Relaxed crystal structures

Cs5AuSn4 (Cc), relaxed in r2SCAN:
{"group": "Cc", "cell": {"a": 10.385, "b": 13.581, "c": 14.972, "beta": 90.69}, "sites": [["Cs", "4a", 0, 0.0041, 0], ["Cs", "4a", 0.0805, 0.3505, 0.5739], ["Cs", "4a", 0.0937, 0.3552, 0.9192], ["Cs", "4a", 0.2377, 0.1007, 0.2584], ["Cs", "4a", 0.399, 0.1769, 0.7249], ["Au", "4a", 0.3328, 0.0256, 0.5289], ["Sn", "4a", 0.0014, 0.1423, 0.7546], ["Sn", "4a", 0.2486, 0.3688, 0.3439], ["Sn", "4a", 0.2618, 0.3608, 0.1481], ["Sn", "4a", 0.3481, 0.461, 0.7445]]}

Rb5AuSn4 (Cc), relaxed in r2SCAN:
{"group": "Cc", "cell": {"a": 9.934, "b": 13.172, "c": 14.385, "beta": 90.84}, "sites": [["Rb", "4a", 0, 0.0064, 0], ["Rb", "4a", 0.0781, 0.3496, 0.5731], ["Rb", "4a", 0.0962, 0.3582, 0.9179], ["Rb", "4a", 0.2361, 0.0964, 0.2587], ["Rb", "4a", 0.4057, 0.1824, 0.7215], ["Au", "4a", 0.3331, 0.0283, 0.5313], ["Sn", "4a", 0.0161, 0.1448, 0.7565], ["Sn", "4a", 0.2499, 0.3614, 0.3468], ["Sn", "4a", 0.2682, 0.3515, 0.1429], ["Sn", "4a", 0.3467, 0.4617, 0.7425]]}

Rb5AuSn4 (Cm), relaxed in r2SCAN:
{"group": "Cm", "cell": {"a": 15.427, "b": 18.735, "c": 7.554, "beta": 117.99}, "sites": [["Rb", "2a", 0, 0, 0], ["Rb", "2a", 0.424, 0, 0.9129], ["Rb", "4b", 0.0938, 0.3534, 0.6838], ["Rb", "4b", 0.1121, 0.1424, 0.4845], ["Rb", "4b", 0.2914, 0.3498, 0.3911], ["Rb", "4b", 0.2973, 0.1486, 0.1902], ["Au", "2a", 0.2371, 0, 0.4033], ["Au", "2a", 0.4339, 0, 0.4523], ["Sn", "4b", 0.0241, 0.1891, 0.8646], ["Sn", "4b", 0.0265, 0.2978, 0.146], ["Sn", "4b", 0.3686, 0.1998, 0.7357], ["Sn", "4b", 0.374, 0.3174, 0.9992]]}

Rb5AuSn4 (I-4), relaxed in r2SCAN:
{"group": "I-4", "cell": {"a": 10.884, "c": 7.441}, "sites": [["Au", "2c", 0, 0.5, 0.25], ["Rb", "2d", 0, 0.5, 0.75], ["Rb", "8g", 0.1282, 0.237, 0.3776], ["Sn", "8g", 0.0501, 0.1287, 0.8645]]}

Cs5AuSn4 (P21), relaxed in r2SCAN:
{"group": "P2_1", "cell": {"a": 13.314, "b": 9.502, "c": 7.662, "beta": 103.06}, "sites": [["Cs", "2a", 0.8383, 0, 0.1386], ["Cs", "2a", 0.0999, 0.0544, 0.8606], ["Cs", "2a", 0.5221, 0.0276, 0.0074], ["Cs", "2a", 0.8584, 0.3529, 0.5716], ["Cs", "2a", 0.564, 0.3421, 0.5294], ["Au", "2a", 0.6971, 0.3145, 0.1291], ["Sn", "2a", 0.3016, 0.2069, 0.2414], ["Sn", "2a", 0.3014, 0.2203, 0.6236], ["Sn", "2a", 0.106, 0.2661, 0.3532], ["Sn", "2a", 0.2713, 0.4805, 0.4029]]}

Cs5AuSn4 (Cm), relaxed in r2SCAN:
{"group": "Cm", "cell": {"a": 16.001, "b": 19.637, "c": 7.776, "beta": 117.96}, "sites": [["Cs", "2a", 0, 0, 0], ["Cs", "2a", 0.4203, 0, 0.9054], ["Cs", "4b", 0.0921, 0.3532, 0.6785], ["Cs", "4b", 0.1141, 0.1422, 0.4844], ["Cs", "4b", 0.2885, 0.3525, 0.385], ["Cs", "4b", 0.2971, 0.1495, 0.1868], ["Au", "2a", 0.2388, 0, 0.3957], ["Au", "2a", 0.4299, 0, 0.442], ["Sn", "4b", 0.0202, 0.1901, 0.8615], ["Sn", "4b", 0.0233, 0.2941, 0.135], ["Sn", "4b", 0.3708, 0.204, 0.7365], ["Sn", "4b", 0.3761, 0.3155, 0.9942]]}
